Relaxed structures from a DFT study of interstitial Si at the C core of the basal 90° Shockley partial in SiC (P63mc)

They can include metastable forms and reference structures, such as a clean host or a free molecule. Learned potentials proposed many of the starting structures, and made any amorphous part.

The defect in the dipole's cell (C448Si449, charge -2), relaxed in r2SCAN:
897
Lattice="19.5527 -20.1928 -1.5565 17.7566 20.1928 1.5522 0 0 12.3107" pbc="T T T"
C 17.565 -17.967 -0.014
Si 19.354 -17.34 -0.01
C 19.442 -15.447 -0.01
Si 15.931 -14.799 -0.01
Si 21.23 -14.816 -0.01
C 15.966 -12.912 -0.009
C 21.275 -12.914 -0.011
Si 14.202 -12.282 -0.008
Si 19.506 -12.286 -0.01
Si 24.839 -12.29 -0.014
C 14.207 -10.415 -0.008
C 19.52 -10.397 -0.01
C 24.859 -10.381 -0.011
Si 12.432 -9.802 -0.007
Si 17.742 -9.77 -0.01
Si 28.43 -9.754 -0.012
Si 23.079 -9.746 -0.01
C 12.424 -7.938 -0.01
C 17.73 -7.883 -0.011
C 23.078 -7.837 -0.009
C 28.443 -7.825 -0.007
Si 8.888 -7.344 -0.005
Si 14.185 -7.303 -0.009
Si 19.495 -7.242 -0.01
Si 24.86 -7.191 -0.008
Si 30.237 -7.205 -0.015
C 8.893 -5.493 -0.005
C 14.162 -5.442 -0.012
C 19.453 -5.356 -0.012
C 24.836 -5.28 -0.004
C 30.264 -5.287 -0.019
Si 10.681 -4.926 -0.021
Si 5.427 -4.786 0.003
Si 15.898 -4.764 -0.011
Si 21.212 -4.705 -0.012
Si 32.084 -4.691 -0.01
Si 26.623 -4.614 0.032
C 10.702 -3.115 -0.035
C 5.505 -2.891 0.015
C 15.825 -2.879 -0.014
C 21.108 -2.812 -0.017
C 32.163 -2.785 -0.015
Si 8.926 -2.597 0.028
Si 14.038 -2.285 -0.018
Si 3.789 -2.223 0.009
Si 19.288 -2.201 -0.013
Si 24.649 -2.112 0.01
Si 30.376 -2.109 -0.028
C 13.877 -0.395 -0.025
C 3.953 -0.325 0.006
C 19.09 -0.317 -0.017
C 35.995 -0.304 -0.007
C 26.57 -2.681 0.091
Si 9.592 -0.552 0.249
Si 27.168 0.539 0.371
C 11.193 -0.586 1.327
Si 25.08 0.538 1.402
C 20.209 -17.975 1.533
Si 22.015 -17.352 1.538
C 22.1 -15.454 1.532
C 16.796 -15.436 1.528
Si 18.574 -14.808 1.528
Si 23.899 -14.83 1.531
C 13.321 -12.89 1.531
C 18.617 -12.914 1.528
C 23.941 -12.918 1.528
Si 16.852 -12.286 1.528
Si 22.169 -12.285 1.529
C 11.549 -10.42 1.535
C 16.861 -10.407 1.529
C 22.187 -10.385 1.529
C 27.535 -10.393 1.528
Si 9.773 -9.809 1.537
Si 15.086 -9.787 1.532
Si 20.406 -9.759 1.529
Si 25.756 -9.742 1.528
C 9.772 -7.951 1.534
C 15.075 -7.911 1.532
C 20.396 -7.862 1.529
C 25.763 -7.821 1.531
Si 11.544 -7.343 1.538
Si 16.833 -7.267 1.529
Si 22.169 -7.22 1.529
Si 27.551 -7.182 1.536
C 6.255 -5.457 1.542
C 11.54 -5.497 1.538
C 16.796 -5.391 1.527
C 22.129 -5.328 1.529
C 27.561 -5.263 1.547
Si 13.282 -4.822 1.527
Si 18.542 -4.732 1.528
Si 23.899 -4.671 1.532
Si 29.388 -4.655 1.534
C 13.248 -2.96 1.521
C 2.891 -2.854 1.55
C 18.445 -2.843 1.525
C 23.788 -2.779 1.534
C 29.457 -2.758 1.534
Si 11.49 -2.402 1.487
Si 16.639 -2.23 1.534
Si 21.951 -2.174 1.529
Si 33.117 -2.176 1.528
C 1.321 -0.311 1.548
C 16.445 -0.348 1.526
C 21.707 -0.292 1.525
C 33.351 -0.283 1.501
Si 19.904 0.324 1.532
Si 35.151 0.335 1.523
Si 29.922 0.393 1.525
C 14.347 2.134 1.533
C 3.316 2.208 1.548
C 8.672 2.244 1.535
C 19.721 2.217 1.535
C 24.906 2.388 1.55
Si 10.594 2.694 1.512
Si 5.134 2.826 1.542
Si 16.118 2.791 1.537
Si 21.461 2.865 1.536
Si 31.849 2.891 1.545
C 10.614 4.631 1.524
C 5.219 4.727 1.541
C 16.043 4.691 1.537
C 21.388 4.75 1.545
C 31.913 4.775 1.545
Si 7.026 5.345 1.528
Si 12.418 5.268 1.537
Si 17.815 5.341 1.541
C 12.419 7.201 1.54
C 17.785 7.242 1.544
C 7.059 7.261 1.536
C 28.421 7.318 1.548
Si 10.64 7.851 1.538
Si 15.995 7.851 1.545
Si 21.335 7.889 1.549
C 10.652 9.774 1.544
C 16 9.754 1.548
C 21.327 9.767 1.549
Si 14.224 10.393 1.546
Si 19.557 10.398 1.548
C 14.252 12.304 1.549
Si 8.029 -4.888 1.562
C 8.055 -3.057 1.59
Si 6.402 -2.268 1.551
Si 27.665 -2.092 1.607
C 6.511 -0.352 1.567
Si 14.59 0.225 1.576
Si 3.126 0.314 1.553
Si 8.232 0.405 1.6
C 30.075 2.286 1.559
Si 26.656 2.992 1.602
C 26.658 4.846 1.576
Si 23.138 5.406 1.553
Si 28.419 5.456 1.551
C 23.113 7.285 1.553
Si 26.646 7.916 1.555
C 26.642 9.773 1.551
Si 24.867 10.389 1.551
C 19.576 12.291 1.551
C 24.868 12.254 1.552
Si 16.042 12.926 1.55
Si 21.354 12.911 1.552
C 16.099 14.822 1.553
C 21.399 14.795 1.556
Si 17.897 15.452 1.554
C 18.003 17.349 1.558
Si 16.255 17.993 1.553
C 28.154 -0.239 1.737
Si 8.961 -2.3 3.036
Si 24.691 -2.116 3.042
C 9.074 -0.39 2.997
C 30.815 -0.25 3.015
C 24.42 -0.235 2.998
Si 22.562 0.362 3.043
C 17.559 -17.965 3.066
Si 19.349 -17.339 3.069
C 19.438 -15.445 3.068
Si 15.941 -14.785 3.068
Si 21.226 -14.814 3.069
C 15.972 -12.903 3.069
C 21.273 -12.912 3.067
Si 14.204 -12.284 3.072
Si 19.504 -12.286 3.068
Si 24.839 -12.287 3.068
C 14.208 -10.417 3.072
C 19.519 -10.396 3.068
C 24.859 -10.379 3.068
Si 12.434 -9.805 3.074
Si 17.741 -9.771 3.069
Si 28.431 -9.751 3.069
Si 23.079 -9.744 3.068
C 12.429 -7.945 3.074
C 17.728 -7.883 3.069
C 23.078 -7.836 3.068
C 28.443 -7.822 3.076
Si 8.899 -7.345 3.078
Si 14.185 -7.298 3.072
Si 19.494 -7.243 3.068
Si 24.86 -7.191 3.069
Si 30.237 -7.204 3.077
C 8.912 -5.499 3.08
C 14.16 -5.433 3.072
C 19.45 -5.357 3.068
C 24.839 -5.283 3.068
C 30.266 -5.287 3.085
Si 10.662 -4.858 3.066
Si 5.428 -4.777 3.08
Si 15.9 -4.763 3.068
Si 21.209 -4.707 3.068
Si 32.091 -4.698 3.076
Si 26.627 -4.617 3.076
C 10.673 -2.992 3.059
C 5.508 -2.882 3.09
C 15.818 -2.893 3.068
C 21.099 -2.817 3.066
C 32.183 -2.804 3.08
C 26.579 -2.685 3.078
Si 14.024 -2.252 3.067
Si 3.789 -2.222 3.093
Si 19.28 -2.203 3.067
Si 30.414 -2.112 3.071
C 13.815 -0.449 3.073
C 3.946 -0.323 3.107
C 19.068 -0.321 3.063
C 35.986 -0.302 3.074
Si 10.947 0.139 3.066
Si 0.487 0.324 3.091
Si 5.74 0.292 3.122
Si 17.254 0.291 3.068
Si 32.557 0.358 3.052
C 11.45 2.032 3.061
C 5.997 2.191 3.093
C 17.058 2.189 3.067
C 22.352 2.248 3.076
C 32.7 2.252 3.077
C 27.52 2.376 3.148
Si 13.345 2.646 3.065
Si 7.83 2.842 3.084
Si 18.808 2.833 3.07
Si 24.065 2.932 3.099
Si 34.474 2.869 3.076
Si 29.269 2.997 3.094
C 13.313 4.607 3.072
C 7.897 4.731 3.086
C 18.728 4.723 3.076
C 24.024 4.803 3.102
C 29.293 4.847 3.085
Si 9.722 5.289 3.075
Si 15.109 5.286 3.075
Si 20.486 5.371 3.082
Si 25.775 5.447 3.11
Si 31.063 5.432 3.084
C 9.741 7.221 3.078
C 15.097 7.21 3.08
C 20.455 7.262 3.086
C 25.764 7.311 3.098
Si 13.314 7.841 3.079
Si 7.964 7.88 3.08
Si 18.672 7.873 3.083
Si 23.989 7.908 3.092
Si 29.306 7.914 3.088
C 13.325 9.757 3.083
C 18.669 9.763 3.086
C 23.982 9.773 3.09
Si 11.549 10.416 3.083
Si 16.895 10.393 3.085
Si 22.21 10.396 3.089
C 11.569 12.344 3.087
C 16.921 12.295 3.088
C 22.218 12.274 3.091
Si 13.368 12.948 3.086
Si 18.704 12.922 3.09
Si 23.993 12.875 3.09
C 13.414 14.849 3.087
C 18.759 14.813 3.093
Si 20.549 15.443 3.095
Si 15.226 15.465 3.09
C 15.327 17.364 3.091
Si 18.911 17.985 3.098
Si 27.872 0.565 3.442
Si 8.381 0.249 4.527
Si 29.964 0.539 4.472
C 20.206 -17.973 4.608
Si 22.01 -17.347 4.614
C 22.096 -15.45 4.608
C 16.793 -15.437 4.606
Si 18.571 -14.808 4.607
Si 23.894 -14.826 4.608
C 13.318 -12.897 4.61
C 18.616 -12.913 4.607
C 23.937 -12.916 4.605
Si 16.851 -12.285 4.609
Si 22.166 -12.283 4.606
C 11.55 -10.421 4.612
C 16.86 -10.405 4.609
C 22.186 -10.384 4.606
C 27.535 -10.388 4.607
Si 9.775 -9.81 4.616
Si 15.086 -9.783 4.61
Si 20.406 -9.757 4.607
Si 25.757 -9.738 4.607
C 9.776 -7.953 4.614
C 15.074 -7.907 4.611
C 20.398 -7.86 4.607
C 25.762 -7.818 4.609
Si 11.543 -7.333 4.607
Si 16.833 -7.264 4.609
Si 22.172 -7.217 4.607
Si 27.546 -7.171 4.615
C 11.534 -5.481 4.604
C 6.278 -5.434 4.613
C 16.794 -5.388 4.61
C 22.136 -5.322 4.606
C 27.539 -5.238 4.626
Si 8.055 -4.835 4.602
Si 13.271 -4.806 4.608
Si 18.54 -4.73 4.607
Si 23.911 -4.664 4.605
Si 29.343 -4.603 4.61
C 8.111 -2.967 4.579
C 2.894 -2.854 4.632
C 13.221 -2.934 4.611
C 18.439 -2.842 4.607
C 23.823 -2.763 4.596
C 29.34 -2.63 4.606
Si 11.455 -2.374 4.641
Si 6.417 -2.267 4.627
Si 16.633 -2.226 4.601
Si 21.964 -2.171 4.597
Si 33.128 -2.176 4.61
C 1.338 -0.311 4.638
C 16.437 -0.344 4.612
C 21.711 -0.292 4.572
C 33.352 -0.284 4.607
Si 14.576 0.231 4.563
Si 19.906 0.325 4.588
Si 35.149 0.336 4.617
Si 25.121 0.389 4.598
C 8.724 2.143 4.591
C 14.359 2.14 4.593
C 3.33 2.207 4.642
C 19.717 2.218 4.605
C 24.954 2.287 4.631
C 30.133 2.388 4.622
Si 10.613 2.693 4.613
Si 5.156 2.816 4.65
Si 16.125 2.794 4.598
Si 21.455 2.865 4.611
Si 31.882 2.934 4.618
C 10.62 4.632 4.618
C 5.224 4.723 4.633
C 16.048 4.694 4.61
C 21.385 4.752 4.619
C 31.932 4.804 4.62
Si 12.425 5.271 4.61
Si 17.818 5.343 4.613
Si 7.027 5.352 4.63
Si 23.131 5.419 4.628
Si 28.419 5.446 4.634
C 12.421 7.205 4.617
C 17.787 7.244 4.62
C 7.059 7.267 4.625
C 23.109 7.293 4.63
C 28.421 7.311 4.629
Si 10.642 7.856 4.617
Si 15.998 7.854 4.615
Si 21.333 7.893 4.626
Si 26.647 7.916 4.634
C 10.653 9.778 4.621
C 16.001 9.756 4.62
C 21.326 9.771 4.627
C 26.643 9.773 4.63
Si 14.225 10.397 4.62
Si 19.557 10.4 4.625
Si 24.869 10.391 4.629
C 14.252 12.308 4.624
C 19.577 12.293 4.628
C 24.874 12.259 4.628
Si 16.043 12.928 4.626
Si 21.355 12.914 4.63
C 16.099 14.824 4.629
C 21.401 14.799 4.634
Si 17.897 15.454 4.632
C 18.003 17.352 4.637
Si 16.252 17.994 4.632
Si 27.384 -2.062 4.673
C 6.593 -0.363 4.657
Si 3.153 0.312 4.661
Si 26.662 2.974 4.676
C 26.656 4.833 4.652
C 26.896 -0.231 4.799
C 10.962 -0.569 4.894
C 9.487 -0.555 5.716
C 17.56 -17.966 6.14
Si 19.348 -17.338 6.144
C 19.437 -15.445 6.145
Si 15.93 -14.799 6.145
Si 21.223 -14.812 6.145
C 15.965 -12.911 6.146
C 21.271 -12.911 6.144
Si 14.201 -12.282 6.147
Si 19.503 -12.285 6.145
Si 24.839 -12.288 6.141
C 14.206 -10.414 6.148
C 19.519 -10.395 6.145
C 24.86 -10.379 6.144
Si 17.742 -9.769 6.147
Si 23.079 -9.745 6.145
Si 28.432 -9.748 6.144
C 12.425 -7.934 6.149
C 17.731 -7.882 6.146
C 23.079 -7.836 6.146
C 28.444 -7.821 6.149
Si 8.892 -7.336 6.148
Si 14.182 -7.292 6.149
Si 19.496 -7.241 6.145
Si 24.86 -7.19 6.148
Si 30.237 -7.203 6.141
C 8.904 -5.489 6.14
C 19.454 -5.355 6.144
C 30.264 -5.286 6.136
Si 15.892 -4.756 6.146
Si 21.213 -4.704 6.143
Si 32.085 -4.691 6.146
C 15.806 -2.869 6.146
C 21.108 -2.811 6.139
C 32.163 -2.785 6.14
Si 8.997 -2.375 6.099
Si 14.015 -2.263 6.147
Si 19.288 -2.199 6.139
Si 30.376 -2.108 6.127
C 13.806 -0.38 6.147
C 19.09 -0.315 6.138
C 24.241 -0.259 6.101
C 35.998 -0.304 6.149
C 30.635 -0.217 6.079
Si 17.271 0.301 6.133
Si 22.496 0.352 6.123
Si 32.487 0.369 6.124
C 11.669 2.125 6.126
C 17.062 2.197 6.141
C 22.342 2.248 6.147
Si 13.45 2.773 6.128
Si 18.813 2.836 6.145
C 13.367 4.679 6.148
Si 15.143 5.324 6.149
Si 12.432 -9.799 6.15
C 14.153 -5.422 6.15
C 24.836 -5.28 6.152
Si 10.668 -4.888 6.157
Si 5.432 -4.789 6.154
Si 26.624 -4.614 6.187
C 10.684 -3.066 6.166
C 5.517 -2.906 6.156
C 26.571 -2.681 6.246
Si 3.809 -2.227 6.173
Si 24.65 -2.112 6.165
C 4.029 -0.33 6.209
Si 11.999 0.217 6.184
Si 0.485 0.326 6.166
C 6.061 2.171 6.194
C 32.686 2.253 6.155
C 27.509 2.355 6.227
Si 7.921 2.769 6.156
Si 24.059 2.937 6.153
Si 29.261 2.946 6.177
Si 34.467 2.866 6.157
C 7.926 4.691 6.158
C 18.73 4.727 6.153
C 24.021 4.805 6.16
C 29.286 4.816 6.171
Si 9.739 5.3 6.156
Si 20.489 5.373 6.158
Si 25.775 5.444 6.184
Si 31.056 5.421 6.162
C 9.744 7.229 6.157
C 15.114 7.232 6.157
C 20.456 7.263 6.163
C 25.764 7.31 6.174
Si 7.966 7.888 6.159
Si 13.324 7.852 6.153
Si 18.674 7.875 6.159
Si 23.989 7.909 6.169
Si 29.306 7.915 6.165
C 13.329 9.763 6.158
C 18.669 9.765 6.162
C 23.983 9.775 6.168
Si 11.553 10.415 6.16
Si 16.895 10.394 6.16
Si 22.213 10.401 6.165
C 11.575 12.335 6.165
C 16.92 12.296 6.164
C 22.226 12.283 6.167
Si 13.371 12.946 6.166
Si 18.704 12.922 6.167
Si 24.004 12.889 6.166
C 13.42 14.846 6.169
C 18.76 14.813 6.171
Si 20.55 15.443 6.174
Si 15.229 15.464 6.169
C 15.334 17.363 6.171
Si 18.915 17.985 6.18
Si 5.894 0.263 6.253
Si 27.168 0.539 6.526
Si 9.452 0.23 7.43
Si 25.08 0.538 7.557
C 8.969 2.148 7.612
C 20.202 -17.974 7.682
Si 22.007 -17.348 7.682
C 22.095 -15.45 7.682
C 16.795 -15.436 7.683
Si 18.572 -14.807 7.683
Si 23.894 -14.826 7.676
C 13.321 -12.89 7.687
C 18.616 -12.913 7.684
C 23.938 -12.916 7.679
Si 16.851 -12.285 7.684
Si 22.167 -12.283 7.682
C 11.548 -10.42 7.689
C 16.861 -10.406 7.684
C 22.186 -10.384 7.684
C 27.536 -10.391 7.682
Si 9.773 -9.806 7.692
Si 15.086 -9.785 7.685
Si 20.406 -9.758 7.684
Si 25.757 -9.741 7.683
C 9.772 -7.946 7.688
C 15.076 -7.909 7.683
C 20.397 -7.861 7.684
C 25.764 -7.821 7.686
Si 11.543 -7.334 7.692
Si 16.834 -7.263 7.684
Si 22.17 -7.22 7.685
Si 27.551 -7.181 7.692
C 11.533 -5.485 7.696
C 6.277 -5.435 7.694
C 16.795 -5.383 7.682
C 22.13 -5.328 7.684
C 27.561 -5.262 7.703
Si 8.061 -4.826 7.675
Si 13.262 -4.797 7.688
Si 18.543 -4.73 7.681
Si 23.9 -4.671 7.688
Si 29.388 -4.654 7.689
C 8.127 -2.98 7.659
C 2.896 -2.861 7.703
C 13.209 -2.912 7.692
C 18.445 -2.84 7.678
C 23.789 -2.778 7.689
C 29.457 -2.758 7.689
Si 6.416 -2.342 7.71
Si 11.434 -2.322 7.698
Si 16.643 -2.224 7.678
Si 21.953 -2.173 7.683
Si 33.116 -2.176 7.683
C 11.224 -0.419 7.747
C 1.331 -0.312 7.703
C 16.453 -0.339 7.675
C 21.71 -0.291 7.679
C 33.348 -0.283 7.654
Si 3.142 0.312 7.716
Si 14.643 0.274 7.672
Si 19.909 0.327 7.682
Si 35.146 0.335 7.676
Si 29.921 0.393 7.68
C 3.324 2.208 7.706
C 14.387 2.174 7.679
C 19.721 2.221 7.687
C 30.075 2.286 7.714
C 24.905 2.389 7.705
Si 5.154 2.816 7.705
Si 10.756 2.774 7.671
Si 16.15 2.815 7.682
Si 21.461 2.867 7.69
Si 31.849 2.891 7.7
C 5.223 4.723 7.698
C 10.68 4.683 7.687
C 16.061 4.711 7.691
C 21.388 4.752 7.699
C 26.657 4.846 7.732
C 31.912 4.775 7.7
Si 7.032 5.343 7.683
Si 12.461 5.317 7.689
Si 17.828 5.352 7.693
Si 23.138 5.407 7.708
Si 28.418 5.456 7.706
C 12.436 7.232 7.695
C 7.06 7.262 7.693
C 17.792 7.25 7.699
C 23.113 7.286 7.708
C 28.42 7.317 7.703
Si 10.647 7.86 7.696
Si 16.005 7.864 7.696
Si 21.336 7.892 7.703
Si 26.645 7.917 7.711
C 10.655 9.781 7.7
C 16.003 9.762 7.7
C 21.328 9.771 7.704
C 26.641 9.774 7.707
Si 14.226 10.398 7.7
Si 19.557 10.399 7.702
Si 24.868 10.395 7.706
C 14.252 12.307 7.704
C 19.577 12.291 7.705
C 24.872 12.263 7.705
Si 16.043 12.927 7.705
Si 21.357 12.912 7.707
C 16.099 14.823 7.708
C 21.403 14.793 7.709
Si 17.898 15.452 7.71
C 18.004 17.348 7.715
Si 16.256 17.994 7.71
Si 27.664 -2.092 7.762
C 6.698 -0.486 7.845
Si 26.655 2.992 7.757
C 28.153 -0.239 7.893
C 8.152 -0.431 8.537
C 17.558 -17.966 9.22
Si 19.348 -17.339 9.222
C 19.437 -15.446 9.222
Si 15.941 -14.786 9.224
Si 21.225 -14.814 9.221
C 15.972 -12.904 9.224
C 21.272 -12.912 9.222
Si 14.204 -12.284 9.226
Si 19.504 -12.286 9.223
Si 24.841 -12.292 9.216
C 14.209 -10.418 9.225
C 19.519 -10.396 9.223
C 24.861 -10.382 9.222
Si 12.434 -9.806 9.226
Si 17.741 -9.771 9.223
Si 28.431 -9.751 9.224
Si 23.08 -9.746 9.223
C 12.431 -7.948 9.222
C 17.729 -7.882 9.223
C 23.079 -7.838 9.223
C 28.443 -7.822 9.232
Si 8.892 -7.334 9.225
Si 14.186 -7.298 9.22
Si 19.495 -7.243 9.223
Si 24.861 -7.192 9.225
Si 30.237 -7.204 9.233
C 8.897 -5.486 9.217
C 14.162 -5.431 9.215
C 19.452 -5.356 9.222
C 24.839 -5.283 9.224
C 30.266 -5.287 9.241
Si 5.426 -4.797 9.241
Si 10.641 -4.838 9.216
Si 15.898 -4.758 9.22
Si 21.211 -4.707 9.222
Si 32.091 -4.699 9.232
Si 26.627 -4.617 9.232
C 10.628 -2.979 9.211
C 15.82 -2.87 9.217
C 21.101 -2.816 9.22
C 32.182 -2.804 9.235
C 26.579 -2.685 9.234
Si 14.034 -2.263 9.224
Si 3.799 -2.236 9.244
Si 19.285 -2.202 9.219
Si 24.691 -2.116 9.197
Si 30.414 -2.113 9.226
C 13.858 -0.372 9.217
C 19.076 -0.318 9.213
C 30.814 -0.251 9.17
C 35.979 -0.302 9.224
C 24.42 -0.234 9.153
Si 12.044 0.229 9.225
Si 0.475 0.325 9.236
Si 17.275 0.304 9.215
Si 22.562 0.362 9.198
Si 32.556 0.358 9.207
C 11.679 2.128 9.222
C 6.042 2.159 9.221
C 17.068 2.2 9.224
C 22.35 2.249 9.232
C 32.699 2.252 9.232
Si 7.921 2.764 9.156
Si 13.458 2.785 9.229
Si 18.818 2.841 9.226
Si 34.472 2.869 9.231
Si 29.269 2.997 9.249
C 7.93 4.685 9.193
C 13.373 4.687 9.229
C 18.733 4.73 9.233
C 29.292 4.847 9.241
Si 9.746 5.291 9.223
Si 15.149 5.332 9.233
Si 20.491 5.375 9.237
Si 31.062 5.432 9.239
C 9.746 7.224 9.232
C 15.116 7.238 9.236
C 20.457 7.265 9.241
Si 7.968 7.882 9.231
Si 13.325 7.856 9.237
Si 18.676 7.877 9.239
Si 23.989 7.91 9.247
Si 29.305 7.914 9.242
C 13.328 9.767 9.24
C 18.67 9.766 9.241
C 23.983 9.775 9.244
Si 11.551 10.421 9.24
Si 16.896 10.396 9.241
Si 22.213 10.401 9.244
C 11.569 12.346 9.243
C 16.921 12.296 9.243
C 22.225 12.281 9.245
Si 13.369 12.949 9.242
Si 18.705 12.921 9.245
Si 24.003 12.891 9.245
C 13.414 14.85 9.243
C 18.76 14.811 9.247
Si 20.552 15.437 9.25
Si 15.225 15.465 9.245
C 15.326 17.363 9.245
C 5.51 -2.919 9.254
Si 8.918 -2.183 9.28
C 3.959 -0.335 9.259
Si 5.769 0.253 9.278
C 27.519 2.376 9.304
Si 24.064 2.932 9.255
C 24.023 4.803 9.257
Si 25.775 5.447 9.266
C 25.764 7.311 9.253
Si 18.917 17.983 9.252
Si 27.872 0.565 9.598
Si 8.385 0.301 10.269
Si 29.964 0.539 10.628
C 11.538 -5.496 10.737
Si 8.033 -4.862 10.746
Si 11.485 -2.39 10.74
C 9.839 -0.608 10.746
C 11.368 -0.536 10.722
C 21.711 -0.292 10.727
Si 19.907 0.326 10.745
C 8.746 2.153 10.707
Si 10.663 2.667 10.746
Si 7.034 5.332 10.746
C 20.207 -17.975 10.759
Si 22.011 -17.349 10.758
C 22.099 -15.452 10.758
C 16.794 -15.438 10.762
Si 18.573 -14.81 10.763
Si 23.899 -14.829 10.752
C 13.318 -12.897 10.765
C 18.617 -12.915 10.763
C 23.941 -12.918 10.756
Si 16.852 -12.286 10.764
Si 22.168 -12.285 10.76
C 11.549 -10.42 10.766
C 16.861 -10.407 10.764
C 22.187 -10.386 10.761
C 27.534 -10.395 10.759
Si 9.772 -9.807 10.768
Si 15.087 -9.785 10.763
Si 20.407 -9.758 10.762
Si 25.757 -9.742 10.761
C 9.77 -7.948 10.765
C 15.075 -7.91 10.761
C 20.399 -7.86 10.762
C 25.762 -7.82 10.764
Si 11.543 -7.341 10.752
Si 16.833 -7.265 10.761
Si 22.173 -7.218 10.762
Si 27.546 -7.173 10.771
C 6.262 -5.456 10.776
C 16.795 -5.386 10.759
C 22.136 -5.323 10.761
C 27.539 -5.239 10.782
Si 13.281 -4.825 10.757
Si 18.543 -4.731 10.76
Si 23.911 -4.664 10.761
Si 29.343 -4.604 10.766
C 8.063 -3.018 10.757
C 13.252 -2.965 10.752
C 2.89 -2.861 10.78
C 18.446 -2.842 10.758
C 23.823 -2.763 10.751
C 29.34 -2.63 10.761
Si 6.407 -2.274 10.792
Si 16.647 -2.228 10.759
Si 21.964 -2.171 10.753
Si 33.128 -2.177 10.765
Si 27.384 -2.062 10.829
C 6.63 -0.377 10.822
C 1.315 -0.312 10.776
C 16.466 -0.342 10.755
C 33.351 -0.285 10.762
Si 3.116 0.313 10.784
Si 14.663 0.272 10.758
Si 35.147 0.335 10.77
Si 25.121 0.389 10.753
C 3.32 2.208 10.772
C 14.389 2.17 10.768
C 19.717 2.219 10.765
C 24.953 2.287 10.787
C 30.133 2.388 10.778
Si 5.15 2.818 10.759
Si 16.151 2.814 10.769
Si 21.455 2.866 10.769
Si 31.883 2.933 10.774
Si 26.662 2.974 10.831
C 10.636 4.622 10.762
C 5.223 4.722 10.764
C 16.061 4.709 10.771
C 21.386 4.753 10.776
C 26.655 4.833 10.807
C 31.932 4.804 10.776
Si 12.434 5.286 10.767
Si 17.827 5.351 10.774
Si 23.132 5.42 10.784
Si 28.418 5.446 10.79
C 12.424 7.213 10.771
C 17.792 7.249 10.777
C 7.061 7.254 10.763
C 23.109 7.294 10.785
C 28.42 7.311 10.784
Si 10.642 7.857 10.772
Si 16.004 7.863 10.777
Si 21.333 7.894 10.781
Si 26.646 7.917 10.789
C 10.653 9.779 10.777
C 16.003 9.761 10.78
C 21.326 9.771 10.781
C 26.642 9.774 10.784
Si 14.226 10.398 10.78
Si 19.556 10.399 10.781
Si 24.869 10.393 10.783
C 14.251 12.308 10.782
C 19.575 12.29 10.783
C 24.872 12.26 10.784
Si 16.043 12.927 10.783
Si 21.354 12.908 10.785
C 16.098 14.823 10.784
C 21.398 14.788 10.788
Si 17.897 15.452 10.786
C 18.002 17.349 10.788
Si 16.251 17.993 10.784
C 26.896 -0.232 10.955
C 30.637 -0.217 12.235
C 24.24 -0.259 12.257
Si 12.096 0.195 12.271
Si 0.48 0.325 12.316
Si 5.768 0.288 12.316
Si 17.271 0.297 12.306
Si 22.495 0.352 12.28
Si 32.489 0.368 12.28
C 11.629 2.088 12.298
C 5.997 2.185 12.305
C 17.061 2.193 12.309
C 22.342 2.247 12.303
C 32.688 2.253 12.311
Si 7.837 2.789 12.257
Si 13.425 2.764 12.307
Si 18.813 2.834 12.309
Si 24.058 2.936 12.309
Si 29.261 2.946 12.332
Si 34.47 2.865 12.313
C 7.905 4.7 12.286
C 13.353 4.668 12.307
C 18.73 4.725 12.313
C 24.021 4.805 12.316
C 29.286 4.816 12.327
Si 9.724 5.284 12.294
Si 15.134 5.318 12.31
Si 20.488 5.372 12.317
Si 25.775 5.444 12.339
Si 31.056 5.421 12.317
C 9.741 7.219 12.307
C 15.109 7.227 12.312
C 20.456 7.262 12.319
C 25.764 7.31 12.329
Si 13.318 7.843 12.314
Si 7.965 7.877 12.307
Si 18.673 7.874 12.319
Si 23.989 7.908 12.324
Si 29.305 7.916 12.32
C 13.327 9.757 12.317
C 18.669 9.764 12.32
C 23.982 9.773 12.322
Si 11.552 10.413 12.317
Si 16.895 10.393 12.32
Si 22.21 10.396 12.322
C 11.575 12.333 12.321
C 16.92 12.295 12.322
C 22.219 12.275 12.324
Si 13.371 12.945 12.322
Si 18.703 12.92 12.323
Si 23.996 12.877 12.325
C 13.42 14.846 12.325
C 18.757 14.811 12.325
Si 20.548 15.438 12.327
Si 15.229 15.464 12.324
C 15.333 17.362 12.326
Si 18.91 17.983 12.328
C 27.509 2.355 12.383
